Relaxed structures: P63/mmc TlInS2(0001) on I41/a SrZnF4(112)

4 cells of TlInS2(0001) on 1 of SrZnF4(112), with [01-10] along [11-1]; the film is strained by +4.2% and −0.1% in the plane and −1.4% along its normal. The learned potential PET-MAD placed the film on the substrate, for up to three pairs of terminations. DFT then relaxed up to 6 Å on each side of the interface, with the rest of the substrate held and the rest of the film rigid, and the same atoms of each slab alone.

The interface (48 F, 12 In, 24 S, 12 Sr, 12 Tl and 12 Zn atoms), relaxed in r2SCAN+rVV10:
120
Lattice="6.9337 0 0 0 7.6744 0 0 0 56" pbc="T T F"
F 0.668 4.002 7.225
F 1.486 0.562 7.27
F 3.843 6.045 7.317
F 4.163 1.636 7.705
Zn 3.116 7.642 8.032
Sr 6.605 1.849 8.113
Sr 3.053 3.898 8.09
Zn 6.704 5.424 8.373
F 5.428 4.032 8.636
F 6.085 7.189 8.813
F 1.585 5.677 8.981
F 1.681 2.374 9.431
F 3.295 7.492 9.977
F 5.974 2.141 10.478
F 3.553 4.119 10.554
F 6.376 5.351 10.905
Zn 1.922 1.928 11.276
Zn 5.301 3.761 11.261
Sr 1.916 5.789 11.338
Sr 5.368 7.614 11.264
F 0.879 0.327 11.584
F 3.632 1.596 12.079
F 1.25 3.528 12.117
F 3.974 6.078 12.595
F 5.429 3.515 13.188
F 5.771 0.322 13.704
F 1.22 6.066 13.666
F 1.576 1.609 14.203
Zn 0.563 0 14.49
Sr 4.03 1.919 14.49
Sr 0.563 3.837 14.49
Zn 4.03 5.756 14.49
F 3.017 4.147 14.776
F 5.755 5.434 15.275
F 3.373 7.365 15.313
F 6.098 2.241 15.791
F 0.618 7.352 16.384
F 3.343 2.228 16.862
F 0.961 4.159 16.9
F 3.7 5.446 17.399
Sr 2.687 0 17.686
Zn 6.153 1.919 17.686
Zn 2.687 3.837 17.686
Sr 6.153 5.756 17.686
F 5.14 0.31 17.972
F 0.945 1.596 18.471
F 5.497 3.528 18.509
F 1.288 6.078 18.987
F 2.742 3.515 19.581
F 3.063 0.184 20.131
F 5.46 6.065 20.065
F 5.825 1.618 20.488
Zn 4.847 0.02 20.908
Sr 1.363 1.863 20.86
Sr 4.828 3.847 20.919
Zn 1.439 5.869 20.876
F 0.458 4.218 21.363
F 3.07 5.394 21.741
F 0.605 7.356 21.729
F 3.459 2.174 22.095
F 4.813 7.417 22.792
F 0.392 2.153 23.061
F 5.371 4.357 23.27
Zn 0.345 3.974 23.542
Zn 3.459 1.926 24.036
F 0.983 5.675 24.002
Sr 3.49 5.777 24.155
Sr 6.781 0.121 24.253
F 2.357 3.512 24.29
F 2.374 0.368 24.368
F 5.15 1.866 24.821
F 5.268 6.487 25.485
Tl 4.029 0.549 27.394
Tl 4.131 4.303 27.429
S 6.222 0.526 29.308
S 2.789 2.47 29.328
S 6.208 4.342 29.32
S 2.826 6.251 29.266
In 1.639 0.515 30.699
In 5.126 2.433 30.749
In 1.658 4.356 30.739
In 5.13 6.274 30.719
S 3.955 0.505 32.143
S 0.522 2.426 32.13
S 0.536 6.276 32.11
S 3.964 4.366 32.172
Tl 6.266 0.511 34.373
Tl 2.799 2.429 34.373
Tl 6.266 4.348 34.373
Tl 2.799 6.266 34.373
S 3.994 0.508 36.618
S 0.528 2.426 36.618
S 3.994 4.345 36.618
S 0.528 6.264 36.618
In 1.665 0.508 38.038
In 5.132 2.427 38.038
In 1.665 4.346 38.038
In 5.132 6.264 38.038
S 6.271 0.509 39.459
S 2.805 2.428 39.459
S 6.271 4.346 39.459
S 2.805 6.265 39.459
Tl 4 0.506 41.705
Tl 0.533 2.425 41.705
Tl 4 4.343 41.705
Tl 0.533 6.262 41.705
S 2.84 2.425 43.947
S 2.84 6.263 43.947
S 6.245 0.507 43.961
S 6.245 4.344 43.961
In 1.646 0.505 45.351
In 5.157 2.426 45.383
In 1.646 4.343 45.351
In 5.157 6.263 45.383
S 3.954 0.505 46.798
S 0.556 2.423 46.752
S 3.954 4.342 46.798
S 0.556 6.26 46.752
Tl 2.752 2.423 48.716
Tl 2.752 6.26 48.716

The strained slab of P63/mmc TlInS2(0001) alone (12 In, 24 S and 12 Tl atoms), relaxed in r2SCAN+rVV10:
48
Lattice="6.9337 0 0 0 7.6744 0 0 0 34.56" pbc="T T F"
Tl 4.075 0.481 6.661
Tl 4.076 4.319 6.66
S 2.863 2.401 8.521
S 2.862 6.238 8.52
S 6.263 0.483 8.568
S 6.263 4.321 8.567
In 1.672 0.483 9.953
In 5.173 2.402 9.974
In 1.671 4.32 9.953
In 5.172 6.238 9.974
S 3.983 0.483 11.39
S 0.574 2.401 11.373
S 3.982 4.319 11.39
S 0.574 6.239 11.372
Tl 6.29 0.483 13.613
Tl 2.824 2.402 13.613
Tl 6.29 4.32 13.613
Tl 2.824 6.239 13.613
S 4.019 0.48 15.858
S 0.552 2.399 15.858
S 4.019 4.318 15.858
S 0.552 6.236 15.858
In 1.69 0.481 17.279
In 5.157 2.399 17.279
In 1.69 4.318 17.279
In 5.157 6.237 17.279
S 6.296 0.482 18.699
S 2.829 2.4 18.699
S 6.296 4.319 18.699
S 2.829 6.237 18.699
Tl 4.025 0.479 20.945
Tl 0.558 2.397 20.945
Tl 4.025 4.316 20.945
Tl 0.558 6.234 20.945
S 6.27 0.479 23.202
S 2.865 2.398 23.187
S 6.27 4.316 23.202
S 2.865 6.235 23.187
In 1.671 0.478 24.591
In 5.181 2.398 24.624
In 1.671 4.315 24.591
In 5.181 6.236 24.624
S 3.979 0.477 26.038
S 0.58 2.396 25.992
S 3.979 4.315 26.038
S 0.58 6.233 25.992
Tl 2.776 2.395 27.956
Tl 2.776 6.233 27.956
